Relaxed structures: Ba4TaRu3O12

One point defect at a time was put into Ba4TaRu3O12: O vacancy (next to 2 Ru); Ba vacancy (site 1 of 2). The perfect cell has 40 atoms. Its lattice was held, and the atoms relaxed.

Ba4TaRu3O12 (R-3m), spin-polarized, relaxed in r2SCAN:
{"group": "R-3m", "cell": {"a": 5.77, "c": 28.603}, "sites": [["Ba", "6c", 0, 0, 0.2139], ["Ba", "6c", 0, 0, 0.3709], ["O", "18h", 0.0059, 0.5029, 0.2061], ["O", "18h", 0.0203, 0.5102, 0.6226], ["Ru", "3a", 0, 0, 0], ["Ru", "6c", 0, 0, 0.0877], ["Ta", "3b", 0, 0, 0.5]]}

Ba4TaRu3O12 (R-3m), spin-polarized, relaxed in PBEsol:
{"group": "R-3m", "cell": {"a": 5.71, "c": 28.523}, "sites": [["Ba", "6c", 0, 0, 0.2142], ["Ba", "6c", 0, 0, 0.3708], ["O", "18h", 0.0035, 0.5018, 0.2061], ["O", "18h", 0.0185, 0.5093, 0.6227], ["Ru", "3a", 0, 0, 0], ["Ru", "6c", 0, 0, 0.0879], ["Ta", "3b", 0, 0, 0.5]]}

A neutral O vacancy (next to 2 Ru) in Ba4TaRu3O12 (R-3m), 40-atom cell, spin-polarized, relaxed in r2SCAN:
39
Lattice="2.8849 4.9969 0 -2.8849 4.9969 0 2.8849 -1.6656 19.0684" pbc="T T T"
Ru -2.871 4.989 0.006
Ba -0.014 3.339 1.066
O 1.5 5.797 1.207
O -1.56 5.785 1.294
O -0.02 8.452 1.294
Ru 2.794 5.049 2.521
Ba -0.081 6.71 3.411
O -0.175 1.796 3.606
O 1.242 4.25 3.606
O -1.588 4.248 3.793
Ta -0.056 3.364 4.786
O 1.404 2.521 5.716
O 0.024 4.955 6.058
Ba 2.855 5.014 6.085
O 1.491 7.495 6.058
Ru -0.012 6.67 7.125
O 1.362 0.992 8.256
O 2.707 3.321 8.256
Ba -0.069 3.371 8.488
Ru 2.854 1.684 9.458
Ba 2.93 4.971 10.68
O 0.076 5.081 10.702
O 1.407 7.388 10.702
O 1.569 2.425 10.828
Ru 2.964 1.62 12
Ba 0.065 3.294 12.946
O 1.586 5.747 13.118
O 1.521 0.762 13.168
O 2.986 3.299 13.168
Ta 2.96 4.954 14.289
O 1.545 4.14 15.416
O 4.387 4.13 15.423
O 2.957 6.586 15.416
Ba 2.944 1.632 15.635
Ru 0.064 3.294 16.56
O 2.932 -0.128 17.804
O 1.399 2.524 17.824
O 4.462 2.521 17.804
Ba 2.911 4.982 17.982

A neutral O vacancy (next to 2 Ru) in Ba4TaRu3O12 (R-3m), 40-atom cell, spin-polarized, relaxed in PBEsol:
39
Lattice="2.8551 4.9451 0 -2.8551 4.9451 0 2.8551 -1.6484 19.0154" pbc="T T T"
Ru -2.831 4.931 0.004
Ba -0.003 3.298 1.068
O 1.495 5.73 1.197
O -1.522 5.72 1.295
O -0.005 8.349 1.295
Ru 2.788 4.984 2.525
Ba -0.066 6.632 3.389
O -0.143 1.744 3.595
O 1.273 4.197 3.595
O -1.545 4.189 3.781
Ta -0.042 3.321 4.786
O 1.456 2.456 5.69
O 0.055 4.885 6.04
O 1.507 7.4 6.04
Ba 2.834 4.957 6.076
Ru -0.018 6.604 7.079
O 1.332 0.991 8.238
O 2.663 3.296 8.238
Ba -0.09 3.349 8.463
Ru 2.802 1.679 9.417
Ba 2.875 4.934 10.644
O 0.046 5.041 10.655
O 1.367 7.33 10.655
O 1.526 2.416 10.84
Ru 2.916 1.613 11.973
Ba 0.049 3.269 12.91
O 1.505 0.764 13.14
O 2.946 3.26 13.14
O 1.546 5.701 13.059
Ta 2.92 4.908 14.249
O 1.489 4.104 15.365
O 4.317 4.101 15.398
O 2.901 6.549 15.365
Ba 2.904 1.62 15.609
Ru 0.052 3.267 16.508
O 2.908 -0.117 17.754
O 1.393 2.492 17.781
O 4.411 2.485 17.754
Ba 2.887 4.926 17.937

A neutral Ba vacancy (site 1 of 2) in Ba4TaRu3O12 (R-3m), 40-atom cell, spin-polarized, relaxed in r2SCAN:
39
Lattice="2.8849 4.9969 0 -2.8849 4.9969 0 2.8849 -1.6656 19.0684" pbc="T T T"
Ru 2.885 4.997 0.027
Ba 0 3.331 1.185
O -1.534 5.777 1.283
O 1.534 5.777 1.283
O 0 8.433 1.283
Ru 2.885 4.997 2.547
Ba 0 6.662 3.523
O 0 1.721 3.56
O -1.395 4.136 3.56
O 1.395 4.136 3.56
Ta 0 3.331 4.792
O 1.43 2.506 5.861
O 0 4.982 5.861
O 1.455 7.503 5.861
Ru 0 6.662 6.915
Ba 0 3.331 8.206
O 1.617 0.934 8.287
O 2.885 3.13 8.287
O 1.268 5.93 8.287
Ru 2.885 1.666 9.604
Ba 2.885 4.997 10.464
O 1.518 2.455 10.836
O 0 5.084 10.836
O 1.367 7.452 10.836
Ru 2.885 1.666 12.039
Ba 0 3.331 12.953
O 1.425 0.823 13.199
O 2.885 3.351 13.199
O 1.46 5.82 13.199
Ta 2.885 4.997 14.3
O 1.466 4.178 15.448
O 4.304 4.178 15.448
O 2.885 6.635 15.448
Ba 2.885 1.666 15.66
Ru 0 3.331 16.576
O 2.885 -0.114 17.817
O 1.344 2.555 17.817
O 4.426 2.555 17.817
Ba 2.885 4.997 18.042

A neutral Ba vacancy (site 1 of 2) in Ba4TaRu3O12 (R-3m), 40-atom cell, spin-polarized, relaxed in PBEsol (doubtful):
39
Lattice="2.8551 4.9451 0 -2.8551 4.9451 0 2.8551 -1.6484 19.0154" pbc="T T T"
Ru 2.855 4.945 0.03
Ba 0 3.297 1.21
O -1.509 5.722 1.273
O 1.509 5.722 1.273
O 0 8.336 1.273
Ru 2.855 4.945 2.544
Ba 0 6.594 3.549
O 0 1.693 3.567
O -1.389 4.099 3.567
O 1.389 4.099 3.567
Ta 0 3.297 4.787
O 1.427 2.473 5.86
O 0 4.945 5.86
O 1.428 7.418 5.86
Ru 0 6.594 6.926
Ba 0 3.297 8.165
O 1.572 0.908 8.269
O 2.855 3.13 8.269
O 1.283 5.853 8.269
Ru 2.855 1.648 9.538
Ba 2.855 4.945 10.443
O 1.499 2.431 10.784
O 0 5.027 10.784
O 1.356 7.377 10.784
Ru 2.855 1.648 12.002
Ba 0 3.297 12.892
O 1.42 0.82 13.143
O 2.855 3.305 13.143
O 1.435 5.765 13.143
Ta 2.855 4.945 14.258
O 1.442 4.129 15.392
O 4.268 4.129 15.392
O 2.855 6.577 15.392
Ba 2.855 1.648 15.63
Ru 0 3.297 16.516
O 2.855 -0.107 17.773
O 1.335 2.526 17.773
O 4.375 2.526 17.773
Ba 2.855 4.945 18.012
